Relaxed surfaces of IrO2 (Pa-3)

Miller indices refer to the conventional cell with roughly a = 4.9 Å. A slab's termination, or an adsorbate's site, needn't be the most stable one. Unless it was free, the lattice is the bulk crystal's, which may come from another functional.

A (111) slab with O2H added as an adsorbate (HIr12O26), relaxed in RPBE with the first 20 atoms held:
39
Lattice="7.0037 0 0 3.5019 6.0654 0 0 0 22.0311" pbc="T T F"
O 4.468 0.565 5.944
O 1.758 1.914 5.944
O 4.28 3.586 5.944
O 0 0 6.66
O 7.004 4.044 6.801
Ir 3.502 2.022 6.86
Ir 7.105 2.008 6.942
Ir 5.19 4.974 6.942
Ir 8.716 5.149 6.942
O 2.772 0.373 7.898
O 5.295 2.215 7.898
O 2.439 3.478 7.898
O 7.734 1.604 8.779
O 4.526 4.631 8.779
O 8.751 5.896 8.779
O 7.004 4.044 9.615
Ir 0 0 9.766
Ir 3.502 0 9.766
Ir 1.751 3.033 9.766
Ir 5.253 3.033 9.766
O 3.503 2.019 9.907
O 1.754 0.154 10.752
O 5.995 1.44 10.75
O 2.814 4.422 10.786
O 8.068 2.592 11.611
O 7.747 5.691 11.613
O 5.234 3.854 11.652
Ir 1.809 0.954 12.561
Ir 5.334 1.086 12.581
Ir 7.028 4.037 12.638
O 3.514 1.986 12.667
Ir 3.462 4.06 12.694
O 0.034 0.021 12.863
O 6.283 2.464 13.556
O 8.694 4.227 13.567
O 6.103 5.544 13.587
O 4.014 3.655 14.529
H 5.201 5.115 14.782
O 4.538 4.622 15.384

A (111) slab with O2H added as an adsorbate (HIr12O26), relaxed in RPBE with the first 20 atoms held:
39
Lattice="7.0037 0 0 3.5019 6.0654 0 0 0 22.0311" pbc="T T F"
O 4.468 0.565 5.944
O 1.758 1.914 5.944
O 4.28 3.586 5.944
O 0 0 6.66
O 7.004 4.044 6.801
Ir 3.502 2.022 6.86
Ir 7.105 2.008 6.942
Ir 5.19 4.974 6.942
Ir 8.716 5.149 6.942
O 2.772 0.373 7.898
O 5.295 2.215 7.898
O 2.439 3.478 7.898
O 7.734 1.604 8.779
O 4.526 4.631 8.779
O 8.751 5.896 8.779
O 7.004 4.044 9.615
Ir 0 0 9.766
Ir 3.502 0 9.766
Ir 1.751 3.033 9.766
Ir 5.253 3.033 9.766
O 3.5 2.022 9.905
O 1.756 0.15 10.748
O 2.767 4.463 10.749
O 5.928 1.42 10.787
O 8.062 2.573 11.608
O 5.214 3.846 11.622
O 7.729 5.672 11.65
Ir 1.785 0.906 12.571
Ir 3.404 4.032 12.572
Ir 7.005 4.035 12.648
Ir 5.304 1.058 12.689
O 3.48 2.023 12.654
O 3.509 6.037 12.849
O 6.329 2.485 13.576
O 8.75 4.075 13.571
O 6.003 5.455 13.559
O 4.844 0.491 14.486
O 4.255 1.551 15.288
H 4.056 1.025 16.09
